Relaxed structures from a DFT study of these cases:
- solid Sc(C5H5)3; molecular crystal, 4 formula units per primitive cell, hypothetical packing copied from the Yb analogue
- gaseous Sc(C5H5)3; 4 formula units per primitive cell, hypothetical packing copied from the Yb analogue

They can include metastable forms, forms that only their symmetry keeps from distorting, and reference structures, such as a clean host or a free molecule. Many lattices were held, and may come from another functional.

The crystal (Sc(C5H5)3), relaxed in rev-vdW-DF2 with the lattice free:
{"group": "P2_12_12_1", "cell": {"a": 7.846, "b": 8.101, "c": 17.641}, "sites": [["C", "4a", 0.0029, 0.2963, 0.9215], ["C", "4a", 0.0221, 0.697, 0.5128], ["C", "4a", 0.0719, 0.0493, 0.9777], ["C", "4a", 0.0732, 0.3359, 0.1983], ["C", "4a", 0.0871, 0.6774, 0.1328], ["C", "4a", 0.0881, 0.6056, 0.0599], ["C", "4a", 0.1076, 0.2068, 0.8706], ["C", "4a", 0.1471, 0.052, 0.9049], ["C", "4a", 0.1513, 0.2725, 0.5788], ["C", "4a", 0.166, 0.1881, 0.1832], ["C", "4a", 0.1677, 0.4297, 0.2515], ["C", "4a", 0.1811, 0.6592, 0.7687], ["C", "4a", 0.1856, 0.8103, 0.7285], ["C", "4a", 0.2482, 0.6401, 0.0253], ["C", "4a", 0.2494, 0.7479, 0.1457], ["H", "4a", 0.0164, 0.1715, 0.3263], ["H", "4a", 0.0174, 0.0388, 0.4658], ["H", "4a", 0.0218, 0.2289, 0.5701], ["H", "4a", 0.0498, 0.8687, 0.3258], ["H", "4a", 0.0505, 0.9188, 0.5875], ["H", "4a", 0.0774, 0.9462, 0.0173], ["H", "4a", 0.0832, 0.6207, 0.8089], ["H", "4a", 0.0861, 0.904, 0.7285], ["H", "4a", 0.1004, 0.7299, 0.4639], ["H", "4a", 0.1282, 0.0898, 0.1445], ["H", "4a", 0.1299, 0.5471, 0.2761], ["H", "4a", 0.1515, 0.2489, 0.8154], ["H", "4a", 0.2112, 0.1882, 0.6972], ["H", "4a", 0.2144, 0.3934, 0.4678], ["H", "4a", 0.2231, 0.9536, 0.8796], ["Sc", "4a", 0.1755, 0.5613, 0.6263]]}

A free molecule (15 C, 15 H and 1 Sc atoms), relaxed in rev-vdW-DF2:
31
pbc="F F F"
H 3.154 0.277 -0.911
H 2.714 -1.36 1.175
H 1.455 -0.386 -2.886
H 0.838 -3.15 0.433
H 0.06 -2.548 -2.077
H 0.533 2.642 -1.873
H 2.66 2.114 -0.318
H -1.655 2.661 -0.305
H 1.791 1.669 2.187
H -0.873 2.056 2.219
H -1.205 -2.775 1.158
H -1.692 -0.632 2.715
H -1.984 -2.172 -1.356
H -2.826 1.266 1.179
H -2.95 0.342 -1.345
C 2.413 -0.51 -0.87
C 2.179 -1.371 0.226
C 1.518 -0.86 -1.907
C 1.194 -2.32 -0.17
C 0.788 -2.006 -1.482
C 0.509 2.418 -0.808
C 1.628 2.146 0.01
C -0.646 2.429 0.023
C 1.17 1.907 1.324
C -0.238 2.113 1.34
C -1.612 -1.828 0.819
C -1.877 -0.698 1.643
C -2.019 -1.512 -0.495
C -2.495 0.288 0.842
C -2.537 -0.187 -0.487
Sc 0.007 -0.012 -0.005
